Relaxed structures from a DFT study of the aqueous equilibrium [Ce(HSO4)(H2O)7]²⁺ ⇌ [Ce(SO4)(H2O)7]⁺ + H⁺; ligand, in any protonation state: sulfate

They can include metastable forms and fragments. Learned potentials proposed many of the starting structures.

A dissolved species (1 Ce, 15 H, 11 O and 1 S atoms, charge +2, doublet), relaxed in B3LYP-D4 in a continuum of water:
28
pbc="F F F"
Ce 0.226 0.346 0.311
O -1.319 -2.606 -2.085
S -0.716 -3.118 -0.702
O -0.112 -4.388 -1.02
O 0.262 -2.082 -0.302
O -1.82 -3.179 0.253
O 0.851 1.109 2.679
O 1.468 2.572 -0.096
O 1.256 0.317 -2.04
O -1.435 2.225 0.844
O -1.693 -0.005 -1.481
O 2.576 -0.488 0.908
O -1.644 -0.769 1.606
H -1.57 -1.643 -1.99
H 0.386 1.889 3.021
H 1.786 1.242 2.902
H 2.086 2.627 -0.843
H 1.954 2.921 0.669
H 1.18 -0.539 -2.49
H 2.193 0.563 -2.112
H -2.369 2.065 0.631
H -1.228 3.096 0.469
H -2.583 0.187 -1.14
H -1.58 0.573 -2.254
H 3.276 0.178 0.996
H 2.932 -1.163 0.308
H -2.474 -0.278 1.713
H -1.888 -1.652 1.245

A dissolved species (1 Ce, 13 H, 10 O and 1 S atoms, charge +2, doublet), relaxed in B3LYP-D4 in a continuum of water:
25
pbc="F F F"
Ce -0.408 -0.201 -0.047
O 0.856 -0.113 2.228
S 2.117 -0.782 1.842
O 2.713 -1.619 2.844
O 1.863 -1.415 0.532
O 3.179 0.369 1.589
O 1.613 1.508 -0.309
O 0.724 -0.668 -2.284
O -1.059 1.97 1.148
O -1.826 0.993 -1.754
O -2.618 -0.66 1.117
O -0.938 -2.678 -0.291
H -1.826 -2.932 -0.59
H -2.452 1.674 -1.456
H 1.34 2.427 -0.142
H -3.203 -1.362 0.788
H -1.338 2.708 0.583
H 1.555 -1.167 -2.225
H -0.321 -3.197 -0.831
H -0.389 2.34 1.746
H 1.997 1.505 -1.202
H 0.194 -1.125 -2.957
H -3.195 0.092 1.325
H 2.81 0.971 0.884
H -1.388 1.362 -2.538

A dissolved species (1 Ce, 15 H, 11 O and 1 S atoms, charge +2, doublet), relaxed in B3LYP-D4 in a continuum of water:
28
pbc="F F F"
Ce 0.306 0.434 0.19
O -1.396 -2.579 -2.087
S -0.707 -3.065 -0.736
O -0.124 -4.342 -1.066
O 0.291 -2.023 -0.414
O -1.752 -3.113 0.286
O 0.731 1.563 2.468
O 1.656 2.549 -0.301
O 1.359 0.231 -2.155
O -1.437 2.3 0.438
O -1.639 0.046 -1.58
O 2.392 -0.601 1.217
O -1.417 -0.741 1.628
H -1.602 -1.603 -2.012
H 1.092 0.98 3.155
H -0.046 1.983 2.871
H 2.018 3.013 0.471
H 2.381 2.508 -0.946
H 1.298 -0.668 -2.518
H 2.294 0.479 -2.24
H -2.368 2.043 0.528
H -1.289 2.986 1.109
H -2.517 0.294 -1.244
H -1.504 0.589 -2.375
H 3.147 -0.031 1.437
H 2.766 -1.374 0.764
H -2.223 -0.246 1.84
H -1.709 -1.613 1.273

A dissolved species (1 Ce, 13 H, 10 O and 1 S atoms, charge +2, doublet), relaxed in B3LYP-D4 in a continuum of water:
25
pbc="F F F"
Ce -0.463 -0.169 -0.091
O 0.748 -0.127 2.214
S 1.956 -0.915 1.888
O 2.448 -1.765 2.935
O 1.687 -1.568 0.593
O 3.122 0.132 1.636
O 1.698 1.348 -0.332
O 0.489 -0.849 -2.341
O -0.975 2.077 1.048
O -1.796 1.139 -1.79
O -2.584 -0.487 1.253
O -1.126 -2.609 -0.296
H -0.454 -3.239 -0.603
H -2.049 2.058 -1.606
H 1.505 2.291 -0.199
H -3.116 0.303 1.442
H -1.096 2.842 0.463
H 0.938 -1.71 -2.362
H -1.941 -2.843 -0.769
H -0.308 2.352 1.699
H 2.118 1.287 -1.206
H 1.098 -0.23 -2.776
H -3.215 -1.183 1.012
H 2.826 0.743 0.906
H -1.509 1.122 -2.717

A dissolved species (1 Ce, 15 H, 11 O and 1 S atoms, charge +2, doublet), relaxed in B3LYP-D4 in a continuum of water:
28
pbc="F F F"
Ce 0.168 0.19 0.026
O 0.285 -2.285 0.918
S -0.967 -2.348 1.7
O -1.473 -0.969 1.813
O -2.013 -3.143 0.805
O -0.897 -3.096 2.926
O -0.634 2.018 1.66
O -1.704 1.665 -0.951
O -1.686 -1.357 -1.183
O 1.56 2.277 -0.402
O 1.632 0.165 2.147
O 2.486 -0.686 -0.658
O 0.534 0.137 -2.549
H -2.482 -0.852 -1.422
H -0.206 0.473 -3.08
H -1.973 1.504 -1.869
H 2.24 -0.586 2.242
H 2.996 -1.104 0.054
H 1.981 2.356 -1.274
H -1.598 2.125 1.701
H -1.586 2.626 -0.879
H -0.356 1.863 2.577
H 1.315 0.619 -2.866
H 2.177 0.956 2.283
H -1.341 -1.706 -2.022
H 2.502 -1.32 -1.393
H 1.126 3.13 -0.242
H -2.087 -2.653 -0.061

A dissolved species (1 Ce, 13 H, 10 O and 1 S atoms, charge +2, doublet), relaxed in B3LYP-D4 in a continuum of water:
25
pbc="F F F"
Ce 0.564 0.427 0.139
O -0.827 -0.994 1.583
S -2.148 -1.669 1.508
O -3.19 -0.708 1.158
O -2.017 -2.69 0.294
O -2.432 -2.498 2.651
O 0.51 2.438 1.692
O 2.959 0.891 0.823
O 1.701 -1.833 0.038
O -0.843 -1.062 -1.521
O -1.791 1.414 0.015
O 1.061 1.46 -2.088
H 1.305 2.973 1.849
H 3.243 1.813 0.935
H -1.487 -0.571 -2.059
H -2.099 1.658 -0.873
H 1.134 -2.603 -0.128
H 1.853 2.01 -2.204
H 3.678 0.45 0.341
H -0.29 -1.551 -2.153
H 2.466 -1.936 -0.552
H -2.46 0.785 0.368
H 0.976 0.935 -2.9
H -0.22 3.068 1.583
H -1.645 -2.208 -0.497

A dissolved species (1 Ce, 15 H, 11 O and 1 S atoms, charge +2, doublet), relaxed in B3LYP-D4 in a continuum of water:
28
pbc="F F F"
Ce 0.163 0.215 0.036
O 0.386 -2.365 0.441
S -0.65 -2.593 1.471
O -1.075 -1.27 1.955
O -1.9 -3.22 0.715
O -0.313 -3.559 2.481
O -1.086 1.695 1.719
O -1.265 1.929 -1.258
O -2.088 -1.023 -0.834
O 1.549 2.325 -0.274
O 1.59 0.285 2.176
O 2.608 -0.503 -0.418
O 0.411 -0.411 -2.437
H -2.875 -0.489 -0.633
H -0.281 -0.124 -3.053
H -1.148 1.943 -2.222
H 2.532 0.461 2.024
H 2.71 -1.466 -0.48
H 1.389 2.837 -1.083
H -1.866 2.162 1.378
H -1.194 2.856 -0.977
H -1.403 1.198 2.491
H 1.252 -0.191 -2.867
H 1.311 0.918 2.857
H -2.1 -1.143 -1.798
H 3.012 -0.149 -1.227
H 2.514 2.241 -0.205
H -2.182 -2.56 0.023

A dissolved species (1 Ce, 17 H, 12 O and 1 S atoms, charge +2, doublet), relaxed in B3LYP-D4 in a continuum of water:
31
pbc="F F F"
Ce 0.218 -0.083 -0.286
O -2.219 -0.261 0.37
S -3.114 0.204 1.451
O -3.023 1.656 1.609
O -2.536 -0.446 2.784
O -4.458 -0.31 1.351
O 0.058 0.055 2.413
O 1.904 -1.006 -2.042
O 0.021 -2.485 0.693
O 2.445 -0.759 0.9
O -0.999 -1.643 -1.979
O -0.513 1.252 -2.387
O 2.027 1.761 -0.59
O -0.618 2.255 0.411
H -1.547 -0.29 2.811
H 0.659 -0.584 2.832
H 0.325 0.925 2.754
H 2.679 -0.455 -2.234
H 1.518 -1.219 -2.907
H 0.846 -2.993 0.734
H -0.62 -3.066 0.254
H 3.143 -1.051 0.293
H 2.852 -0.059 1.436
H -0.499 -2.414 -2.29
H -1.293 -1.188 -2.784
H 0.041 1.153 -3.177
H -0.556 2.207 -2.218
H 2.919 1.444 -0.803
H 1.821 2.423 -1.27
H -0.006 2.752 0.976
H -1.476 2.229 0.894

A dissolved species (1 Ce, 15 H, 11 O and 1 S atoms, charge +2, doublet), relaxed in B3LYP-D4 in a continuum of water:
28
pbc="F F F"
Ce -0.492 -0.133 -0.071
O 0.659 1.861 0.9
S 1.967 2.158 1.528
O 2.209 1.265 2.659
O 3.05 1.807 0.414
O 2.17 3.559 1.8
O 0.469 -0.83 2.189
O -0.269 -2.668 -0.238
O 0.284 1.254 -2.086
O -2.287 1.689 -0.264
O -1.919 -0.881 -2.075
O 2.105 -0.567 -0.462
O -2.472 -0.916 1.336
H 2.85 0.903 0.037
H 0.873 -1.712 2.207
H 1.155 -0.207 2.52
H -1.089 -3.188 -0.225
H 0.249 -3.021 -0.979
H 0.316 0.812 -2.95
H 1.141 1.699 -1.989
H -3.159 1.435 -0.604
H -2.029 2.473 -0.775
H -2.417 -1.708 -1.976
H -2.56 -0.23 -2.404
H 2.324 -0.733 -1.394
H 2.459 -1.326 0.031
H -2.29 -1.617 1.982
H -3.293 -1.178 0.888

A dissolved species (1 Ce, 15 H, 11 O and 1 S atoms, charge +2, doublet), relaxed in B3LYP-D4 in a continuum of water:
28
pbc="F F F"
Ce -0.446 -0.188 -0.196
O 0.379 1.745 1.135
S 1.537 2.069 2.001
O 1.737 1.025 3.003
O 2.797 2.039 1.03
O 1.509 3.414 2.52
O 0.584 -1.249 1.895
O -0.084 -2.648 -0.783
O 0.271 0.521 -2.557
O -1.966 1.81 -0.775
O -2.417 -1.024 -1.641
O 2.235 -0.171 -0.392
O -2.276 -0.368 1.563
H 2.748 1.217 0.46
H 1.238 -1.944 1.723
H 1.05 -0.573 2.438
H -0.159 -2.909 -1.715
H 0.744 -3.046 -0.466
H 0.89 -0.059 -3.028
H -0.454 0.687 -3.181
H -2.176 1.953 -1.712
H -1.621 2.659 -0.455
H -2.707 -1.932 -1.453
H -3.222 -0.484 -1.587
H 2.564 -0.118 -1.305
H 2.643 -0.969 -0.014
H -2.193 -1.085 2.212
H -3.204 -0.372 1.279

A dissolved species (1 Ce, 17 H, 12 O and 1 S atoms, charge +2, doublet), relaxed in B3LYP-D4 in a continuum of water:
31
pbc="F F F"
Ce 0.019 0.218 0.356
O 0.593 -2.245 -2.985
S -0.127 -0.853 -3.27
O 0.307 0.036 -2.174
O 0.359 -0.452 -4.569
O -1.568 -1.095 -3.203
O -0.725 2.459 -0.701
O 2.234 1.286 -0.534
O 0.944 1.863 2.122
O -0.726 -1.238 2.369
O 2.122 -0.934 1.359
O -1.89 1.342 1.769
O 0.153 -2.381 -0.349
O -2.239 -0.554 -0.592
H 0.307 2.017 2.838
H 0.882 -2.775 0.16
H -2.942 0.105 -0.488
H -2.575 0.72 2.065
H 2.401 2.194 -0.236
H -0.759 -0.809 3.239
H -0.381 2.562 -1.603
H 2.934 -0.43 1.188
H -0.211 -2.049 2.5
H -0.64 -2.89 -0.111
H 2.114 -1.102 2.314
H -0.446 3.26 -0.228
H 1.77 1.602 2.559
H -2.369 2.03 1.279
H 2.182 1.337 -1.503
H -2.194 -0.756 -1.555
H 0.472 -2.469 -2.017

A dissolved species (1 Ce, 15 H, 11 O and 1 S atoms, charge +2, doublet), relaxed in B3LYP-D4 in a continuum of water:
28
pbc="F F F"
Ce 0.331 0.023 0.067
O -0.655 1.985 -1.364
S -1.83 2.359 -0.55
O -1.673 1.695 0.756
O -2.136 3.763 -0.513
O -3.091 1.689 -1.246
O 0.539 -2.514 -0.226
O 1.074 1.939 1.619
O 2.591 0.9 -0.774
O -0.909 -0.936 2.093
O 0.553 -0.576 -2.429
O 2.141 -0.886 1.685
O -2.056 -0.775 -0.906
H 0.644 0.188 -3.021
H 1.796 1.704 2.224
H -1.103 -1.886 2.053
H 3.066 0.352 -1.419
H 1.784 -1.399 2.428
H -0.148 -2.927 -0.772
H -2.547 -1.331 -0.279
H 0.368 2.297 2.181
H -1.761 -0.505 2.269
H 3.251 1.147 -0.107
H 1.27 -1.182 -2.675
H -1.936 -1.32 -1.702
H 2.801 -1.465 1.271
H 0.573 -3.04 0.59
H -2.937 0.703 -1.252

A dissolved species (1 Ce, 17 H, 12 O and 1 S atoms, charge +2, doublet), relaxed in B3LYP-D4 in a continuum of water:
31
pbc="F F F"
Ce 0.086 0.201 0.371
O 0.536 -2.152 -3.074
S -0.205 -0.757 -3.285
O 0.266 0.1 -2.179
O 0.224 -0.313 -4.588
O -1.64 -1.014 -3.167
O -0.713 2.46 -0.594
O 2.25 1.299 -0.582
O 1.03 1.856 2.123
O -0.527 -1.388 2.353
O 2.213 -0.944 1.33
O -1.789 1.245 1.881
O 0.227 -2.37 -0.429
O -2.201 -0.57 -0.513
H 0.431 1.996 2.873
H 0.974 -2.779 0.039
H -2.902 0.085 -0.371
H -2.458 0.612 2.186
H 2.432 2.206 -0.287
H -1.328 -1.911 2.185
H -0.436 2.574 -1.517
H 2.132 -1.252 2.247
H -0.704 -0.92 3.185
H -0.556 -2.888 -0.176
H 3.021 -0.407 1.304
H -0.395 3.251 -0.13
H 1.888 1.625 2.514
H -2.288 1.95 1.438
H 2.154 1.355 -1.547
H -2.187 -0.746 -1.482
H 0.464 -2.404 -2.107

A dissolved species (1 Ce, 13 H, 10 O and 1 S atoms, charge +2, doublet), relaxed in B3LYP-D4 in a continuum of water:
25
pbc="F F F"
Ce 0.316 -0.261 -0.058
O 0.3 2.032 1.274
S -0.708 1.675 2.29
O -0.891 0.21 2.2
O -0.488 2.196 3.609
O -2.077 2.328 1.821
O -1.646 -1.899 0.029
O -1.931 1.075 -0.573
O 1.189 -2.438 0.922
O 0.736 -1.546 -2.191
O 0.869 1.497 -1.793
O 2.728 0.091 0.626
H 3.398 -0.534 0.304
H -2.03 -2.165 -0.822
H -1.851 1.678 -1.332
H 1.704 1.399 -2.28
H 2.13 -2.656 0.826
H 0.529 -2.494 -2.209
H 3.098 0.976 0.474
H 0.705 -3.249 0.698
H -2.397 -1.622 0.578
H -2.664 0.476 -0.79
H 0.857 2.416 -1.478
H -2.267 1.998 0.899
H 0.391 -1.184 -3.024

A dissolved species (1 Ce, 15 H, 11 O and 1 S atoms, charge +2, doublet), relaxed in B3LYP-D4 in a continuum of water:
28
pbc="F F F"
Ce -0.187 0.442 -0.002
O 0.223 -3.648 -0.18
S 0.001 -2.934 -1.585
O 1.323 -2.675 -2.151
O -0.812 -3.858 -2.337
O -0.688 -1.662 -1.268
O 1.934 -0.115 -1.315
O 1.717 1.549 1.278
O -1.063 2.733 0.797
O -0.182 1.921 -2.079
O -2.678 0.555 -0.619
O -1.432 -0.06 2.179
O 1.045 -1.558 1.283
H 0.592 -2.98 0.468
H 1.907 -1.027 -1.688
H 2.758 -0.06 -0.806
H 1.474 2.213 1.943
H 2.367 0.971 1.709
H -1.135 2.852 1.758
H -0.589 3.516 0.474
H -0.732 2.72 -2.093
H 0.683 2.188 -2.43
H -3.063 1.441 -0.71
H -2.947 0.069 -1.415
H -0.982 0.146 3.014
H -2.314 0.339 2.253
H 0.765 -1.62 2.212
H 2.012 -1.459 1.309

A dissolved species with 12 outer waters (1 Ce, 41 H, 24 O and 1 S atoms, charge +2, doublet), relaxed in B3LYP-D4 in a continuum of water:
67
pbc="F F F"
Ce -1.477 0.098 0.41
O -2.768 -1.757 1.535
S -3.375 -2.019 2.86
O -4.307 -0.952 3.224
O -2.171 -1.957 3.888
O -3.915 -3.353 2.99
O -0.5 -0.245 2.879
O -0.012 0.53 -1.748
O 0.266 -1.758 0.337
O 2.185 0.237 0.75
O -2.515 -1.284 -1.431
O -2.858 1.788 -0.932
O 0.174 2.025 0.846
O -3.184 1.22 1.903
H -1.518 -1.23 3.607
H 0.33 -0.783 2.926
H -0.305 0.632 3.29
H 0.232 -0.286 -2.254
H 0.827 1.041 -1.689
H 1.087 -1.227 0.226
H 0.232 -2.442 -0.37
H 3.044 0.029 0.305
H 2.321 -0.017 1.675
H -2.35 -2.237 -1.383
H -2.528 -1.05 -2.399
H -2.519 2.033 -1.825
H -3.077 2.616 -0.479
H 1.034 1.546 0.733
H 0.156 2.737 0.156
H -2.985 2.015 2.464
H -3.692 0.599 2.466
O 3.571 -1.731 -2.737
H 2.602 -1.668 -2.915
H 3.997 -1.337 -3.513
O -1.652 1.929 -3.357
H -1.259 2.649 -3.873
H -0.912 1.493 -2.859
O -0.044 2.373 3.513
H 0.147 2.433 2.543
H 0.738 2.718 3.97
O 4.12 -2.093 2.111
H 4.277 -1.652 1.247
H 4.702 -1.632 2.734
O 1.42 -2.19 2.867
H 1.003 -2.363 1.999
H 2.379 -2.115 2.655
O 4.439 -0.734 -0.368
H 4.158 -1.089 -1.253
H 5.246 -0.221 -0.527
O 0.827 -1.637 -3.141
H 0.482 -2.451 -2.702
H 0.531 -1.685 -4.062
O 2.284 2.076 -1.878
H 2.754 2.04 -2.726
H 2.961 1.914 -1.202
O -2.552 -0.583 -4.032
H -2.305 0.369 -3.975
H -3.447 -0.594 -4.405
O 0.024 -3.721 -1.578
H -0.866 -4.102 -1.653
H 0.625 -4.481 -1.524
O 0.258 3.858 -1.164
H 1.016 3.373 -1.557
H -0.488 3.664 -1.754
O -2.596 3.325 3.498
H -1.635 3.125 3.597
H -2.635 4.189 3.06

A dissolved species with 12 outer waters (1 Ce, 41 H, 24 O and 1 S atoms, charge +2, doublet), relaxed in B3LYP-D4 in a continuum of water:
67
pbc="F F F"
Ce -0.294 -0.025 -0.252
O -2.773 -0.157 -0.061
S -3.891 0.163 0.843
O -3.975 1.599 1.093
O -3.536 -0.539 2.213
O -5.135 -0.446 0.407
O -0.98 -0.223 2.334
O 1.411 -0.801 -2.056
O -0.44 -2.519 0.394
O 1.858 -0.625 0.956
O -1.484 -1.536 -2.229
O -1.052 1.431 -2.238
O 1.485 1.913 -0.393
O -1.247 2.302 0.708
H -2.532 -0.425 2.384
H -0.536 -1.004 2.751
H -0.661 0.595 2.798
H 2.239 -0.262 -2.032
H 1.027 -0.662 -2.95
H 0.218 -2.988 -0.18
H -1.315 -2.971 0.263
H 2.292 -1.488 1.138
H 2.261 0.052 1.535
H -1.099 -2.423 -2.149
H -2.448 -1.671 -2.079
H -0.724 1.096 -3.097
H -0.774 2.366 -2.16
H 2.255 1.659 -0.958
H 1.1 2.732 -0.772
H -0.861 2.401 1.613
H -2.215 2.247 0.844
O -0.647 3.565 5.449
H -0.2 3.229 6.243
H -0.397 4.502 5.409
O 2.437 1.836 2.154
H 2.177 2.056 1.225
H 3.261 2.314 2.328
O 4.165 2.205 -4.207
H 3.82 1.755 -4.995
H 3.783 3.096 -4.249
O -0.08 2.155 3.158
H 0.889 2.152 2.979
H -0.237 2.67 3.984
O -0.196 -0.279 -4.247
H -0.265 -0.491 -5.189
H -0.838 -0.857 -3.773
O -4.17 -2.165 -1.714
H -4.67 -1.571 -1.118
H -4.813 -2.52 -2.346
O -2.846 -3.715 0.159
H -3.363 -3.269 -0.551
H -2.807 -4.648 -0.099
O -0.24 3.881 -1.235
H -0.732 3.566 -0.439
H -0.343 4.843 -1.276
O 3.516 0.919 -1.899
H 4.343 0.69 -1.448
H 3.771 1.382 -2.737
O 1.602 -3.433 -1.152
H 2.232 -3.395 -0.403
H 1.644 -2.539 -1.559
O 0.106 -2.597 3.069
H 0.011 -2.729 2.094
H 1.062 -2.545 3.223
O 3.064 -3.088 1.239
H 2.756 -3.665 1.957
H 4.032 -3.104 1.299

A dissolved species with 12 outer waters (1 Ce, 39 H, 23 O and 1 S atoms, charge +2, doublet), relaxed in B3LYP-D4 in a continuum of water:
64
pbc="F F F"
Ce 0.194 -1.532 0.908
O -2.005 -5.084 -0.51
S -1.731 -4.755 0.993
O -1.48 -6.029 1.63
O -0.534 -3.871 1.007
O -2.896 -4.035 1.514
O 0.47 -0.087 2.97
O 1.348 0.55 -0.106
O 1.345 -2.47 -1.148
O -0.391 2.048 1.492
O -1.387 -0.697 -0.865
O 2.555 -2.027 1.698
O -2.086 -1.452 2
H -2.095 -4.218 -1.107
H 1.425 0.112 3.112
H 0.069 0.759 2.66
H 2.097 1.073 0.247
H 1.315 0.716 -1.061
H 2.176 -2.034 -1.392
H 0.891 -2.684 -2.005
H -1.271 2.374 1.202
H 0.026 1.611 0.722
H -2.122 -0.172 -0.464
H -1.025 -0.164 -1.627
H 2.953 -1.23 2.129
H 3.189 -2.326 1.029
H -2.648 -0.75 1.598
H -2.553 -2.306 1.861
O -2.813 3.257 0.948
H -2.857 3.705 0.089
H -2.496 3.944 1.588
O 1.178 4.154 2.012
H 1.163 4.742 1.241
H 0.572 3.401 1.776
O -0.48 0.782 -2.891
H 0.389 0.548 -3.252
H -0.378 1.698 -2.52
O -1.65 5.072 2.656
H -0.695 4.869 2.619
H -1.886 4.992 3.594
O -2.201 -3.07 -1.995
H -1.436 -3.134 -2.62
H -2.024 -2.222 -1.519
O -3.372 0.537 0.577
H -3.263 1.492 0.78
H -4.297 0.422 0.314
O -0.271 3.265 -1.782
H -0.685 3.24 -0.906
H 0.693 3.399 -1.608
O 3.143 2.394 1.124
H 2.574 3.086 1.544
H 4.048 2.744 1.136
O 3.182 0.298 2.926
H 3.807 0.446 3.652
H 3.256 1.075 2.322
O 2.429 3.603 -1.411
H 2.924 3.202 -2.142
H 2.726 3.124 -0.611
O 0.086 -3.091 -3.466
H 0.344 -3.954 -3.883
H 0.134 -2.427 -4.171
O 0.754 -5.515 -4.492
H 1.529 -5.506 -5.077
H 0.044 -5.893 -5.035

A dissolved species with 12 outer waters (1 Ce, 39 H, 23 O and 1 S atoms, charge +2, doublet), relaxed in B3LYP-D4 in a continuum of water:
64
pbc="F F F"
Ce -0.433 -0.413 0.286
O -2.1 -2.96 -2.469
S -1.475 -3.704 -1.223
O -0.935 -4.939 -1.764
O -0.438 -2.799 -0.692
O -2.549 -3.911 -0.254
O -0.175 -0.08 2.787
O 0.966 1.777 0.217
O 0.689 -0.254 -2.04
O -2.113 1.551 0.666
O -2.417 -0.597 -1.496
O 1.828 -1.298 0.932
O -2.156 -1.809 1.486
H -2.323 -2.004 -2.189
H 0.739 0.15 3.07
H -0.802 0.559 3.191
H 1.267 2.214 1.053
H 1.785 1.628 -0.312
H 1.02 -1.091 -2.448
H 1.493 0.31 -1.973
H -3.014 1.264 0.389
H -1.854 2.287 0.063
H -3.26 -0.36 -1.041
H -2.201 0.145 -2.126
H 2.235 -0.754 1.644
H 2.514 -1.409 0.229
H -2.92 -1.379 1.939
H -2.501 -2.575 0.98
O 2.517 0.365 3.041
H 3.069 0.211 3.822
H 2.497 1.342 2.893
O 3.979 4.667 1.59
H 4.771 4.192 1.291
H 3.709 5.196 0.822
O 2.027 2.96 2.424
H 1.474 3.432 3.066
H 2.728 3.6 2.138
O -4.489 0.298 0.061
H -5.32 0.729 -0.188
H -4.586 0.011 0.999
O 2.057 -2.368 -3.121
H 2.373 -2.179 -4.017
H 1.872 -3.345 -3.098
O 3.65 -1.511 -1.095
H 4.477 -2.005 -0.998
H 3.17 -1.906 -1.867
O -4.165 -0.396 2.686
H -3.636 0.323 3.109
H -4.75 -0.753 3.371
O -1.375 1.294 -3.088
H -0.554 0.781 -2.919
H -1.274 2.079 -2.505
O 3.025 1.108 -1.433
H 3.478 0.239 -1.317
H 3.556 1.627 -2.054
O -2.329 1.537 3.363
H -2.263 1.784 2.408
H -2.443 2.363 3.856
O 1.572 -5.014 -2.928
H 1.495 -5.464 -3.783
H 0.67 -5.048 -2.537
O -0.918 3.234 -1.11
H -0.101 2.873 -0.685
H -0.83 4.199 -1.106
